Relaxed structures from a DFT study of perovskite SrTiO3 with 1 Zr for Ti in 4 formula units; (111) film at 0% biaxial strain

They can include metastable forms, forms that only their symmetry keeps from distorting, and reference structures, such as a clean host or a free molecule. Many lattices were held, and may come from another functional. Learned potentials proposed many of the starting structures, and made any amorphous part.

A crystal, started in the perovskite structure (12 O, 4 Sr, 3 Ti and 1 Zr atoms), relaxed in PBEsol while clamped as a (111) film:
20
Lattice="3.9248 3.9254 0.05 3.9473 -3.9473 0 0.0225 0.0219 -7.9445" pbc="T T T"
O 4.042 -2.283 -6.09
O 5.6 -0.042 -6.065
Zr 1.991 -1.946 -5.936
Ti 5.924 -1.959 -5.81
O 2.363 0.098 -5.824
O 3.899 2.361 -5.795
Sr 3.952 -3.919 -3.852
O 2.156 -2.057 -3.895
O 5.801 -1.835 -3.95
Sr 3.949 -0.011 -3.826
O 1.94 0.036 -2.101
O 3.966 1.93 -2.084
Ti 1.929 1.923 -1.856
Ti 5.858 1.919 -1.915
O 3.981 -1.889 -1.844
O 5.991 0.02 -1.833
O 1.872 -1.797 -0.065
Sr 7.825 -0.063 0.033
Sr 3.901 -0.043 0.002
O 2.129 1.869 -0.018

A crystal, started in the perovskite structure (12 O, 4 Sr, 3 Ti and 1 Zr atoms), relaxed in r2SCAN+rVV10 while clamped as a (111) film:
20
Lattice="3.9288 3.9286 0.0553 3.9529 -3.9529 0 0.0241 0.0244 -7.9611" pbc="T T T"
O 4.046 -2.298 -6.062
Zr 1.998 -1.947 -5.951
O 5.595 -0.047 -6.037
O 2.363 0.097 -5.859
Ti 5.936 -1.96 -5.825
O 3.901 2.358 -5.832
O 5.84 -1.866 -3.953
Sr 3.963 -3.923 -3.867
O 2.12 -2.036 -3.9
Sr 3.958 -0.004 -3.838
O 1.933 0.033 -2.071
O 3.968 1.922 -2.048
O 3.983 -1.887 -1.876
O 6.003 0.016 -1.857
Ti 1.939 1.937 -1.862
Ti 5.875 1.929 -1.916
O 1.9 -1.84 -0.065
Sr 7.853 -0.051 0.029
Sr 3.917 -0.028 -0.004
O 2.09 1.893 -0.014

A crystal, started in the perovskite structure (12 O, 4 Sr, 3 Ti and 1 Zr atoms), relaxed in LDA while clamped as a (111) film:
20
Lattice="3.8838 3.8768 0.0633 3.9082 -3.9082 0 0.0244 0.0314 -7.8797" pbc="T T T"
O 4.001 -2.304 -6.002
O 5.504 -0.049 -6.005
Zr 1.977 -1.919 -5.89
Ti 5.87 -1.935 -5.77
O 2.375 0.099 -5.766
O 3.857 2.367 -5.759
O 2.101 -2.052 -3.861
O 5.763 -1.816 -3.901
Sr 3.919 -3.871 -3.824
Sr 3.924 -0.002 -3.788
O 1.899 0.024 -2.082
O 3.914 1.883 -2.027
Ti 5.819 1.916 -1.887
O 3.928 -1.86 -1.847
O 5.939 0.003 -1.798
Ti 1.927 1.925 -1.845
O 1.868 -1.782 -0.062
Sr 7.761 -0.059 0.034
Sr 3.866 -0.027 -0.009
O 2.073 1.834 0.001
